Relaxed structures from a DFT study of Al on Si's site at the stacking fault (4,1) on (0001) in SiC (P63mc); 4H polytype

They can include metastable forms, forms that only their symmetry keeps from distorting, and reference structures, such as a clean host or a free molecule. Many lattices were held, and may come from another functional. Learned potentials proposed many of the starting structures, and made any amorphous part.

A periodic cell with the fault and a point defect at one site (1 Al, 108 C and 107 Si atoms, charge -1), relaxed in r2SCAN:
216
Lattice="9.2277 -5.3276 0 0 10.6552 0 0 0 22.6585" pbc="T T T"
Si 4.614 -2.664 0.002
Si 7.69 -2.664 0.001
Si 0 0 0.001
Si 3.076 0 0.001
Si 6.152 0 0.002
Si 1.538 2.663 0.001
Si 4.614 2.663 0.001
Si 7.69 2.664 0.002
Si 0 5.327 0.002
Si 3.076 5.327 0.002
Si 6.152 5.327 0.002
Si 1.538 7.991 0.001
C 4.613 -2.664 1.894
C 7.689 -2.664 1.894
C 0 0 1.894
C 3.076 0 1.894
C 6.151 0 1.894
C 1.538 2.664 1.894
C 4.614 2.664 1.894
C 7.689 2.664 1.894
C 0 5.328 1.894
C 3.075 5.327 1.894
C 6.151 5.327 1.894
C 1.538 7.991 1.894
Si 6.151 -3.552 2.52
Si 1.538 -0.888 2.52
Si 4.614 -0.888 2.52
Si 7.69 -0.888 2.52
Si 0 1.776 2.52
Si 3.075 1.776 2.52
Si 6.152 1.776 2.52
Si 1.538 4.44 2.52
Si 4.613 4.44 2.52
Si 7.689 4.439 2.52
Si -0.001 7.103 2.52
Si 3.076 7.103 2.52
C 1.538 -0.888 4.404
C 4.614 -0.888 4.404
C 7.69 -0.888 4.403
C 0 1.775 4.404
C 3.075 1.775 4.404
C 6.151 1.775 4.404
C 9.227 1.776 4.404
C 1.537 4.44 4.404
C 4.613 4.439 4.404
C 7.689 4.439 4.404
C 3.076 7.104 4.404
C 6.151 7.103 4.403
Si 7.689 -4.44 5.04
Si 3.075 -1.776 5.04
Si 6.153 -1.777 5.038
Si 1.537 0.888 5.041
Si 4.613 0.888 5.04
Si 7.689 0.888 5.039
Si 0 3.551 5.04
Si 3.075 3.551 5.04
Si 6.15 3.551 5.038
Si 1.537 6.217 5.038
Si 4.613 6.215 5.039
Si 0 8.879 5.04
C 7.69 -4.441 6.927
C 3.076 -1.775 6.927
C 6.155 -1.778 6.924
C 1.537 0.888 6.929
C 4.613 0.887 6.927
C 7.689 0.887 6.929
C 6.148 3.55 6.924
C 0.001 3.551 6.927
C 3.074 3.551 6.927
C 9.227 3.552 6.927
C 1.537 6.219 6.924
C 4.613 6.215 6.929
Si 6.153 -3.553 7.559
Si 1.537 -0.887 7.563
Si 4.618 -0.891 7.555
Si 7.691 -0.89 7.559
Si 0 1.775 7.563
Si 3.074 1.775 7.563
Si 6.149 1.774 7.558
Si 1.537 4.444 7.555
Si 4.611 4.438 7.559
Si 7.685 4.437 7.555
Si -0.001 7.105 7.558
Si 3.075 7.105 7.558
C 1.538 -0.887 9.442
C 4.622 -0.894 9.427
C 7.693 -0.889 9.441
C 0.001 1.775 9.442
C 3.075 1.775 9.442
C 6.149 1.773 9.441
C 9.227 1.779 9.441
C 1.538 4.449 9.427
C 4.61 4.438 9.441
C 7.681 4.434 9.427
C 3.076 7.106 9.441
C 6.154 7.101 9.441
Si 4.618 -2.664 10.072
Si 7.695 -2.667 10.074
Si 3.087 -0.007 10.081
Si 6.153 -0.004 10.072
Si 1.538 2.676 10.081
Si 4.609 2.661 10.074
Si 7.685 2.664 10.072
Si 0.002 5.331 10.072
Si 3.073 5.33 10.072
Si 6.15 5.323 10.072
Si 9.217 5.321 10.081
Si 1.538 7.997 10.074
C 3.147 -0.041 11.927
C 1.538 2.745 11.928
C 9.158 5.287 11.928
C 7.694 -2.666 11.958
C 6.167 -0.004 11.958
C 9.224 0.014 11.958
C 4.611 2.661 11.958
C 7.68 2.653 11.958
C 3.081 5.341 11.958
C 6.138 5.324 11.958
C 1.538 7.995 11.958
C 4.624 7.98 11.958
Si 3.088 -1.768 12.572
Si 6.158 -1.779 12.579
Al 1.539 0.888 12.582
Si 4.613 0.873 12.572
Si 7.69 0.888 12.579
Si 6.147 3.548 12.579
Si 0.014 3.558 12.572
Si 3.063 3.557 12.572
Si 9.216 3.56 12.572
Si 1.539 6.222 12.579
Si 4.614 6.215 12.579
Si 7.692 6.201 12.572
C 7.692 -4.44 14.472
C 3.077 -1.776 14.471
C 6.153 -1.777 14.472
C 4.614 0.887 14.471
C 7.691 0.887 14.472
C 0.002 3.551 14.471
C 3.076 3.551 14.472
C 6.152 3.551 14.472
C 1.539 6.216 14.472
C 4.615 6.215 14.472
C 0.001 8.88 14.472
C 1.539 0.888 14.561
Si 6.156 -3.554 15.096
Si 1.539 -0.876 15.107
Si 4.612 -0.887 15.096
Si 7.694 -0.89 15.096
Si 0.011 1.769 15.107
Si 3.067 1.769 15.107
Si 6.15 1.774 15.096
Si 1.539 4.437 15.096
Si 4.611 4.438 15.096
Si 7.693 4.44 15.096
Si 0.001 7.107 15.096
Si 3.077 7.107 15.096
C 6.152 -3.552 16.996
C 9.22 -3.547 17.01
C 4.614 -0.888 16.997
C 7.69 -0.887 16.996
C 3.086 1.781 17.01
C 6.154 1.776 16.996
C 1.539 4.438 16.997
C 4.616 4.44 16.996
C 7.691 4.44 16.997
C 0.001 7.102 16.996
C 3.077 7.102 16.996
C 1.539 9.757 17.01
Si 7.69 -4.439 17.624
Si 6.152 -1.776 17.619
Si 1.539 0.888 17.616
Si 4.616 0.889 17.624
Si 7.691 0.888 17.619
Si -0.001 3.552 17.624
Si 3.079 3.552 17.624
Si 6.153 3.552 17.619
Si 1.539 6.214 17.619
Si 4.615 6.215 17.619
Si 0.002 8.877 17.624
Si 3.076 8.877 17.624
C 3.079 -1.777 19.522
C 6.153 -1.777 19.518
C 1.539 0.888 19.518
C 4.616 0.886 19.522
C 7.69 0.888 19.518
C 0.001 3.554 19.521
C 3.076 3.554 19.522
C 6.152 3.551 19.518
C 9.226 3.551 19.521
C 1.539 6.216 19.518
C 4.614 6.215 19.518
C 7.689 6.214 19.521
Si 6.152 -3.552 20.14
Si 1.539 -0.888 20.139
Si 4.616 -0.889 20.141
Si 7.691 -0.888 20.14
Si 0.001 1.775 20.139
Si 3.076 1.775 20.139
Si 6.153 1.775 20.14
Si 1.538 4.441 20.141
Si 4.615 4.44 20.14
Si 7.689 4.439 20.141
Si 0 7.103 20.14
Si 3.077 7.103 20.14
C 6.151 -3.552 22.03
C 1.538 -0.888 22.029
C 4.614 -0.888 22.03
C 7.69 -0.888 22.03
C 0 1.776 22.029
C 3.076 1.776 22.029
C 6.152 1.776 22.03
C 1.538 4.44 22.03
C 4.614 4.44 22.03
C 7.689 4.439 22.03
C 0 7.103 22.03
C 3.076 7.103 22.03

A periodic cell with the fault and a point defect at one site (1 Al, 108 C and 107 Si atoms, charge -1), relaxed in r2SCAN:
216
Lattice="9.2277 -5.3276 0 0 10.6552 0 0 0 22.6585" pbc="T T T"
Si 4.614 -2.664 0.002
Si 7.69 -2.664 0.003
Si 0 0 0.003
Si 3.076 0 0.003
Si 6.152 0 0.001
Si 1.538 2.663 0.003
Si 4.614 2.663 0.002
Si 7.69 2.664 0.003
Si 0 5.327 0.003
Si 3.076 5.327 0.001
Si 6.152 5.327 0.003
Si 1.538 7.991 0.003
C 4.615 -2.665 1.893
C 7.69 -2.664 1.893
C 0 0 1.893
C 3.076 0 1.893
C 6.152 0 1.89
C 1.538 2.663 1.893
C 4.614 2.663 1.892
C 7.69 2.664 1.893
C 0 5.328 1.893
C 3.076 5.327 1.89
C 6.152 5.327 1.893
C 1.538 7.991 1.893
Si 6.152 -3.552 2.522
Si 1.538 -0.888 2.523
Si 4.615 -0.888 2.52
Si 7.689 -0.888 2.52
Si 0 1.775 2.523
Si 3.076 1.775 2.522
Si 6.152 1.775 2.52
Si 1.539 4.44 2.52
Si 4.613 4.439 2.52
Si 7.69 4.439 2.523
Si 0 7.104 2.522
Si 3.076 7.102 2.52
C 6.153 -3.552 4.404
C 1.539 -0.889 4.404
C 4.616 -0.888 4.4
C 7.689 -0.887 4.4
C 0 1.776 4.404
C 3.076 1.775 4.404
C 6.151 1.774 4.4
C 1.54 4.441 4.4
C 4.612 4.439 4.4
C 7.689 4.439 4.404
C 0 7.104 4.404
C 3.077 7.101 4.4
Si 7.691 -4.441 5.045
Si 3.08 -1.778 5.037
Si 6.153 -1.776 5.04
Si 1.537 0.887 5.045
Si 4.613 0.886 5.04
Si 7.689 0.889 5.04
Si 6.148 3.549 5.036
Si 0 3.556 5.037
Si 3.075 3.551 5.04
Si 1.539 6.216 5.04
Si 4.615 6.214 5.04
Si 0 8.88 5.045
C 7.691 -4.441 6.93
C 3.085 -1.781 6.915
C 6.155 -1.777 6.928
C 1.537 0.887 6.93
C 4.612 0.885 6.928
C 7.689 0.89 6.928
C 6.143 3.546 6.915
C 0 3.562 6.915
C 3.073 3.551 6.928
C 1.539 6.218 6.928
C 4.616 6.213 6.928
C 0 8.881 6.93
Si 6.157 -3.555 7.56
Si 1.549 -0.894 7.568
Si 4.616 -0.892 7.558
Si 7.692 -0.885 7.558
Si 0 1.788 7.568
Si 3.071 1.773 7.56
Si 6.148 1.776 7.558
Si 1.536 4.443 7.558
Si 4.612 4.436 7.558
Si 7.679 4.433 7.568
Si 0 7.109 7.559
Si 3.08 7.104 7.558
C 6.155 -3.554 9.443
C 1.608 -0.929 9.414
C 4.628 -0.891 9.443
C 7.685 -0.874 9.443
C 3.072 1.773 9.443
C 6.142 1.765 9.443
C 0 1.857 9.414
C 4.599 4.436 9.444
C 7.619 4.399 9.414
C 1.542 4.453 9.443
C 0 7.108 9.442
C 3.085 7.093 9.443
Si 4.619 -2.667 10.065
Si 7.702 -2.658 10.058
Al 0 0 10.07
Si 3.074 -0.014 10.059
Si 6.151 0 10.065
Si 1.525 2.67 10.058
Si 4.608 2.66 10.065
Si 7.678 2.672 10.058
Si -0.001 5.334 10.064
Si 3.075 5.327 10.066
Si 6.153 5.313 10.058
Si 1.549 8 10.058
C 9.227 -5.328 12.048
C 4.614 -2.664 11.958
C 7.689 -2.665 11.958
C 3.074 0 11.958
C 6.151 0 11.959
C 9.227 0.001 11.958
C 1.536 2.663 11.958
C 4.612 2.664 11.958
C 7.689 2.664 11.958
C 3.075 5.328 11.96
C 6.152 5.328 11.958
C 1.536 7.992 11.958
Si 7.7 -4.446 12.589
Si 3.073 -1.775 12.576
Si 6.154 -1.778 12.577
Si 9.227 -1.778 12.576
Si 1.526 0.882 12.589
Si 4.609 0.887 12.577
Si 7.689 0.891 12.578
Si 3.072 3.549 12.578
Si 6.153 3.553 12.577
Si 9.227 3.565 12.589
Si 1.536 6.219 12.578
Si 4.616 6.214 12.577
C 7.68 -4.434 14.487
C 3.074 -1.776 14.473
C 6.149 -1.775 14.473
C 9.227 -1.776 14.473
C 1.546 0.893 14.487
C 4.613 0.889 14.473
C 7.689 0.887 14.473
C 9.227 3.541 14.488
C 3.076 3.552 14.473
C 6.151 3.552 14.473
C 1.536 6.215 14.473
C 4.612 6.217 14.473
Si 6.149 -3.55 15.104
Si 9.227 -3.553 15.101
Si 1.536 -0.887 15.101
Si 4.612 -0.887 15.098
Si 7.688 -0.889 15.098
Si 3.077 1.777 15.104
Si 6.151 1.776 15.098
Si 9.227 1.773 15.105
Si 1.537 4.439 15.098
Si 4.613 4.441 15.098
Si 7.69 4.44 15.101
Si 3.074 7.104 15.098
C 9.227 -3.551 16.999
C 6.148 -3.55 17.001
C 1.538 -0.888 16.999
C 4.613 -0.887 16.996
C 7.688 -0.888 16.996
C 3.078 1.778 17.001
C 6.152 1.776 16.996
C 1.538 4.439 16.996
C 4.613 4.44 16.996
C 7.688 4.439 16.999
C -0.001 7.1 17.001
C 3.075 7.103 16.996
Si 7.688 -4.439 17.623
Si 3.075 -1.776 17.622
Si 6.15 -1.775 17.623
Si 9.227 -1.776 17.622
Si 1.538 0.888 17.623
Si 4.614 0.888 17.624
Si 7.689 0.887 17.623
Si 3.076 3.552 17.624
Si 6.151 3.552 17.622
Si 9.227 3.551 17.623
Si 1.537 6.214 17.624
Si 4.612 6.216 17.623
C 7.689 -4.44 19.519
C 3.076 -1.776 19.518
C 6.152 -1.776 19.519
C 1.538 0.888 19.518
C 4.614 0.888 19.519
C 7.689 0.888 19.519
C 0 3.552 19.518
C 3.076 3.552 19.519
C 6.151 3.551 19.518
C 1.538 6.215 19.519
C 4.613 6.215 19.519
C 0 8.879 19.518
Si 6.151 -3.552 20.141
Si 1.538 -0.888 20.141
Si 4.613 -0.888 20.142
Si 7.69 -0.888 20.142
Si 0 1.776 20.141
Si 3.076 1.776 20.141
Si 6.152 1.776 20.142
Si 1.538 4.439 20.142
Si 4.614 4.439 20.142
Si 7.689 4.439 20.141
Si 0 7.103 20.141
Si 3.076 7.103 20.142
C 6.152 -3.552 22.028
C 1.538 -0.888 22.028
C 4.614 -0.888 22.028
C 7.69 -0.888 22.028
C 0 1.775 22.028
C 3.076 1.775 22.028
C 6.152 1.776 22.028
C 1.538 4.439 22.028
C 4.614 4.439 22.028
C 7.69 4.439 22.028
C 0 7.103 22.028
C 3.076 7.103 22.028

A periodic cell with the fault and a point defect at one site (1 Al, 108 C and 107 Si atoms, charge -1), relaxed in r2SCAN:
216
Lattice="9.2277 -5.3276 0 0 10.6552 0 0 0 22.6585" pbc="T T T"
Si 7.69 -2.664 0
Si 0.001 -0.001 -0.001
Si 3.077 0 -0.001
Si 6.152 0 -0.001
Si 1.539 2.663 -0.001
Si 4.614 2.663 -0.001
Si 7.691 2.664 0
Si 0 5.327 0
Si 3.076 5.327 -0.001
Si 6.153 5.327 0
Si 1.539 7.99 0
Si 4.614 7.99 0
C 4.614 -2.665 1.896
C 7.69 -2.664 1.896
C 0.001 0 1.895
C 3.076 -0.001 1.895
C 6.152 0 1.895
C 1.538 2.664 1.896
C 4.615 2.664 1.895
C 7.691 2.664 1.896
C 0 5.328 1.896
C 3.076 5.327 1.895
C 6.153 5.327 1.896
C 1.539 7.99 1.896
Si 6.152 -3.552 2.519
Si 1.539 -0.888 2.518
Si 4.614 -0.889 2.518
Si 7.69 -0.888 2.519
Si 0 1.776 2.518
Si 3.076 1.775 2.518
Si 6.152 1.776 2.518
Si 1.538 4.439 2.518
Si 4.614 4.439 2.518
Si 7.691 4.44 2.519
Si 0.001 7.103 2.519
Si 3.076 7.103 2.519
C 6.152 -3.552 4.406
C 1.538 -0.888 4.405
C 4.614 -0.888 4.405
C 7.69 -0.888 4.406
C 0 1.776 4.405
C 3.076 1.776 4.405
C 6.152 1.775 4.405
C 1.538 4.44 4.405
C 4.614 4.439 4.405
C 7.69 4.439 4.406
C 0 7.103 4.406
C 3.076 7.103 4.406
Si 7.69 -4.44 5.039
Si 3.076 -1.776 5.038
Si 6.152 -1.776 5.038
Si 1.538 0.888 5.038
Si 4.614 0.888 5.038
Si 7.69 0.888 5.039
Si 0.001 3.551 5.038
Si 3.076 3.551 5.038
Si 6.152 3.551 5.038
Si 1.538 6.215 5.039
Si 4.614 6.215 5.039
Si 0.001 8.879 5.039
C 7.69 -4.44 6.929
C 3.077 -1.776 6.927
C 6.152 -1.776 6.929
C 1.538 0.887 6.929
C 4.614 0.888 6.929
C 7.69 0.887 6.929
C 0.001 3.551 6.927
C 3.076 3.551 6.929
C 6.151 3.551 6.928
C 1.538 6.215 6.929
C 4.614 6.215 6.929
C 0.001 8.879 6.929
Si 6.152 -3.552 7.558
Si 1.539 -0.888 7.558
Si 4.614 -0.888 7.558
Si 7.692 -0.889 7.556
Si 0.001 1.776 7.558
Si 3.076 1.775 7.559
Si 6.152 1.775 7.558
Si 1.538 4.439 7.558
Si 4.614 4.439 7.558
Si 7.689 4.438 7.556
Si 0 7.103 7.558
Si 3.077 7.105 7.556
C 6.153 -3.553 9.442
C 1.538 -0.888 9.44
C 4.615 -0.888 9.44
C 7.694 -0.891 9.437
C 0.001 1.774 9.44
C 3.076 1.775 9.441
C 6.152 1.775 9.44
C 1.539 4.439 9.44
C 4.614 4.439 9.44
C 7.687 4.437 9.437
C 0.001 7.103 9.442
C 3.077 7.106 9.437
Si 4.615 -2.662 10.073
Si 7.692 -2.666 10.073
Si 3.077 0 10.077
Si 6.156 -0.003 10.069
Si 1.539 2.662 10.077
Si 4.613 2.662 10.077
Si 7.688 2.662 10.073
Si 0.002 5.326 10.073
Si 3.076 5.331 10.069
Si 6.151 5.326 10.073
Si 9.224 5.324 10.069
Si 1.539 7.993 10.073
C 6.161 -0.006 11.942
C 3.077 5.336 11.942
C 9.22 5.322 11.942
C 4.616 -2.662 11.955
C 7.693 -2.667 11.956
C 3.077 0.001 11.957
C 1.54 2.662 11.957
C 4.613 2.662 11.957
C 7.688 2.661 11.956
C 0.004 5.326 11.956
C 6.15 5.326 11.956
C 1.538 7.994 11.956
Si 3.077 -1.771 12.588
Si 6.157 -1.776 12.586
Si 1.528 0.881 12.596
Si 4.625 0.881 12.596
Si 7.692 0.883 12.586
Si 0.006 3.548 12.588
Si 6.147 3.548 12.589
Si 3.077 3.563 12.596
Si 9.225 3.551 12.586
Si 1.541 6.218 12.586
Si 4.612 6.218 12.586
Si 7.689 6.211 12.586
C 1.469 0.846 14.443
C 4.685 0.846 14.442
C 3.077 3.632 14.442
C 3.077 -1.772 14.472
C 6.163 -1.788 14.471
C 7.705 0.883 14.471
C 0.005 3.548 14.472
C 6.149 3.548 14.472
C 9.218 3.54 14.471
C 1.535 6.229 14.471
C 4.619 6.229 14.471
C 7.676 6.211 14.471
Si 6.153 -3.553 15.097
Si 1.526 -0.88 15.09
Si 4.628 -0.88 15.091
Si 7.696 -0.892 15.097
Si 0.002 1.759 15.09
Al 3.077 1.775 15.103
Si 6.152 1.759 15.091
Si 1.553 4.445 15.09
Si 4.601 4.446 15.09
Si 7.685 4.435 15.097
Si 0.001 7.102 15.097
Si 3.077 7.109 15.097
C 6.152 -3.553 16.995
C 1.537 -0.887 16.994
C 4.616 -0.887 16.994
C 7.691 -0.889 16.995
C 0.001 1.773 16.994
C 6.152 1.773 16.994
C 1.541 4.439 16.994
C 4.613 4.439 16.994
C 7.69 4.438 16.995
C 0.001 7.103 16.995
C 3.077 7.103 16.994
C 3.077 1.775 17.084
Si 7.693 -4.44 17.617
Si 3.077 -1.773 17.615
Si 6.151 -1.775 17.618
Si 1.549 0.893 17.629
Si 4.604 0.893 17.629
Si 7.688 0.888 17.618
Si 0.004 3.549 17.615
Si 3.077 3.539 17.629
Si 6.149 3.549 17.615
Si 1.539 6.212 17.618
Si 4.614 6.212 17.618
Si 0.003 8.88 17.618
C 3.076 -1.775 19.517
C 6.154 -1.778 19.518
C 1.53 0.882 19.532
C 4.623 0.882 19.532
C 7.692 0.887 19.518
C 0.002 3.55 19.517
C 3.076 3.561 19.532
C 6.151 3.55 19.518
C 1.538 6.216 19.518
C 4.615 6.216 19.518
C 7.689 6.214 19.517
C -0.001 8.878 19.518
Si 6.153 -3.553 20.136
Si 4.616 -0.889 20.14
Si 7.692 -0.89 20.136
Si 0 1.773 20.14
Si 3.076 1.775 20.133
Si 6.153 1.773 20.14
Si 1.539 4.44 20.14
Si 4.613 4.441 20.14
Si 7.689 4.438 20.136
Si 0.001 7.103 20.136
Si 3.076 7.104 20.136
Si 1.537 9.767 20.14
C 6.152 -3.553 22.029
C 9.226 -3.551 22.033
C 4.615 -0.891 22.032
C 7.69 -0.888 22.029
C 3.076 1.775 22.03
C 6.154 1.777 22.033
C 1.537 4.44 22.032
C 4.616 4.44 22.032
C 7.691 4.439 22.029
C 0.001 7.103 22.029
C 3.076 7.103 22.029
C 1.538 9.764 22.032

A periodic cell with the fault and a point defect at one site (1 Al, 108 C and 107 Si atoms, charge -1), relaxed in r2SCAN:
216
Lattice="9.2277 -5.3276 0 0 10.6552 0 0 0 22.6585" pbc="T T T"
Si 4.614 -2.664 0.002
Si 7.69 -2.663 0.002
Si 0 0 0.003
Si 3.076 0.001 0.005
Si 6.152 0 0.003
Si 1.539 2.663 0.005
Si 4.614 2.664 0.005
Si 7.691 2.665 0.002
Si 0 5.328 0.002
Si 3.076 5.328 0.003
Si 6.153 5.328 0.002
Si 1.538 7.991 0.002
C 7.689 -2.663 1.889
C 0.001 0 1.891
C 3.076 0.001 1.893
C 6.152 0 1.891
C 9.226 0.001 1.889
C 1.539 2.664 1.893
C 4.614 2.664 1.893
C 7.691 2.665 1.889
C 3.076 5.327 1.891
C 6.153 5.328 1.889
C 1.538 7.99 1.889
C 4.613 7.99 1.889
Si 6.152 -3.552 2.52
Si 9.227 -3.55 2.521
Si 4.614 -0.89 2.521
Si 7.689 -0.887 2.522
Si 3.076 1.776 2.533
Si 6.153 1.777 2.521
Si 1.536 4.44 2.521
Si 4.616 4.44 2.521
Si 7.691 4.441 2.522
Si 0 7.104 2.52
Si 3.076 7.102 2.522
Si 1.539 9.766 2.521
C 6.152 -3.552 4.401
C 9.223 -3.55 4.397
C 4.614 -0.893 4.396
C 7.689 -0.888 4.404
C 3.076 1.776 4.413
C 6.156 1.778 4.397
C 1.534 4.442 4.397
C 4.617 4.442 4.396
C 7.69 4.44 4.404
C 0 7.103 4.401
C 3.076 7.102 4.404
C 1.538 9.762 4.397
Si 7.689 -4.438 5.041
Si 3.076 -1.774 5.038
Si 6.151 -1.777 5.041
Si 1.528 0.882 5.049
Si 4.624 0.882 5.049
Si 7.69 0.889 5.041
Si 0.002 3.551 5.038
Si 3.076 3.564 5.049
Si 6.15 3.551 5.038
Si 1.536 6.216 5.041
Si 4.615 6.216 5.041
Si 0 8.878 5.041
C 3.076 -1.772 6.928
C 6.161 -1.788 6.931
C 1.463 0.844 6.898
C 4.688 0.845 6.899
C 7.705 0.886 6.931
C 0.003 3.55 6.928
C 6.148 3.55 6.928
C 9.218 3.539 6.931
C 3.076 3.639 6.899
C 1.531 6.23 6.931
C 4.62 6.23 6.931
C 7.674 6.214 6.931
Si 1.526 -0.881 7.543
Si 4.625 -0.881 7.543
Si 7.694 -0.891 7.549
Si 0.001 1.762 7.543
Al 3.076 1.776 7.545
Si 6.151 1.762 7.543
Si 1.55 4.446 7.543
Si 4.601 4.446 7.543
Si 7.685 4.437 7.549
Si 3.076 7.109 7.549
Si 6.152 -3.552 7.553
Si 0 7.104 7.553
C 6.152 -3.552 9.445
C 1.538 -0.888 9.442
C 4.613 -0.888 9.442
C 7.69 -0.889 9.442
C 0 1.776 9.441
C 6.151 1.776 9.442
C 1.537 4.439 9.442
C 4.614 4.439 9.442
C 7.689 4.439 9.442
C 0 7.103 9.445
C 3.076 7.104 9.442
C 3.076 1.776 9.526
Si 4.613 -2.661 10.063
Si 7.693 -2.665 10.063
Si 0.002 0.001 10.061
Si 3.076 0.013 10.072
Si 6.149 0.001 10.061
Si 1.549 2.657 10.072
Si 4.602 2.657 10.072
Si 7.686 2.662 10.063
Si 0.003 5.325 10.063
Si 3.075 5.324 10.061
Si 6.149 5.325 10.063
Si 1.538 7.995 10.063
C 7.689 -2.663 11.959
C 0 0 11.958
C 3.076 -0.01 11.971
C 6.151 0 11.957
C 9.226 0 11.959
C 1.529 2.669 11.971
C 4.622 2.669 11.972
C 7.69 2.665 11.959
C 3.076 5.327 11.958
C 6.153 5.327 11.958
C 1.538 7.99 11.959
C 4.613 7.99 11.959
Si 7.69 -4.439 12.578
Si 6.151 -1.776 12.578
Si 9.226 -1.775 12.584
Si 1.539 0.889 12.581
Si 4.612 0.889 12.581
Si 7.689 0.888 12.578
Si 3.075 3.55 12.581
Si 6.153 3.553 12.584
Si 1.538 6.214 12.578
Si 4.614 6.214 12.578
Si 0.001 8.88 12.578
Si 3.076 8.877 12.584
C 7.69 -4.439 14.472
C 6.151 -1.776 14.472
C 9.225 -1.774 14.476
C 1.538 0.888 14.475
C 4.614 0.888 14.475
C 7.69 0.888 14.472
C 3.076 3.552 14.475
C 6.155 3.553 14.476
C 1.538 6.215 14.472
C 4.614 6.215 14.472
C 0.001 8.879 14.472
C 3.076 8.876 14.476
Si 6.152 -3.552 15.099
Si 1.539 -0.888 15.1
Si 4.613 -0.888 15.1
Si 7.688 -0.887 15.101
Si 0 1.777 15.1
Si 3.076 1.776 15.1
Si 6.152 1.776 15.1
Si 1.537 4.439 15.1
Si 4.615 4.439 15.1
Si 7.691 4.44 15.101
Si 0 7.103 15.099
Si 3.076 7.102 15.101
C 6.152 -3.552 16.994
C 1.539 -0.888 16.995
C 4.614 -0.888 16.995
C 7.689 -0.887 16.995
C 0 1.776 16.995
C 3.076 1.776 16.996
C 6.152 1.776 16.995
C 1.538 4.44 16.995
C 4.615 4.44 16.995
C 7.691 4.44 16.995
C 0.001 7.104 16.995
C 3.076 7.102 16.995
Si 7.691 -4.439 17.623
Si 3.076 -1.777 17.623
Si 6.152 -1.776 17.623
Si 1.538 0.888 17.623
Si 4.614 0.888 17.623
Si 7.69 0.889 17.623
Si 0 3.552 17.623
Si 3.076 3.552 17.623
Si 6.153 3.552 17.623
Si 1.538 6.215 17.624
Si 4.615 6.215 17.623
Si 0.001 8.88 17.624
C 7.69 -4.439 19.516
C 3.076 -1.776 19.516
C 6.152 -1.776 19.516
C 1.538 0.888 19.516
C 4.614 0.888 19.516
C 7.69 0.889 19.516
C 0 3.552 19.516
C 3.076 3.552 19.516
C 6.153 3.552 19.516
C 1.538 6.215 19.516
C 4.615 6.215 19.516
C 0.001 8.88 19.516
Si 6.152 -3.552 20.142
Si 1.539 -0.888 20.143
Si 4.614 -0.888 20.143
Si 7.69 -0.888 20.142
Si 0.001 1.776 20.143
Si 3.076 1.776 20.143
Si 6.152 1.776 20.143
Si 1.538 4.439 20.143
Si 4.615 4.439 20.143
Si 7.69 4.44 20.142
Si 0.001 7.104 20.142
Si 3.076 7.103 20.142
C 6.152 -3.552 22.025
C 1.539 -0.888 22.027
C 4.614 -0.888 22.027
C 7.69 -0.888 22.025
C 0 1.776 22.027
C 3.076 1.776 22.026
C 6.152 1.776 22.027
C 1.538 4.439 22.027
C 4.615 4.44 22.026
C 7.69 4.44 22.025
C 0 7.104 22.025
C 3.076 7.103 22.025
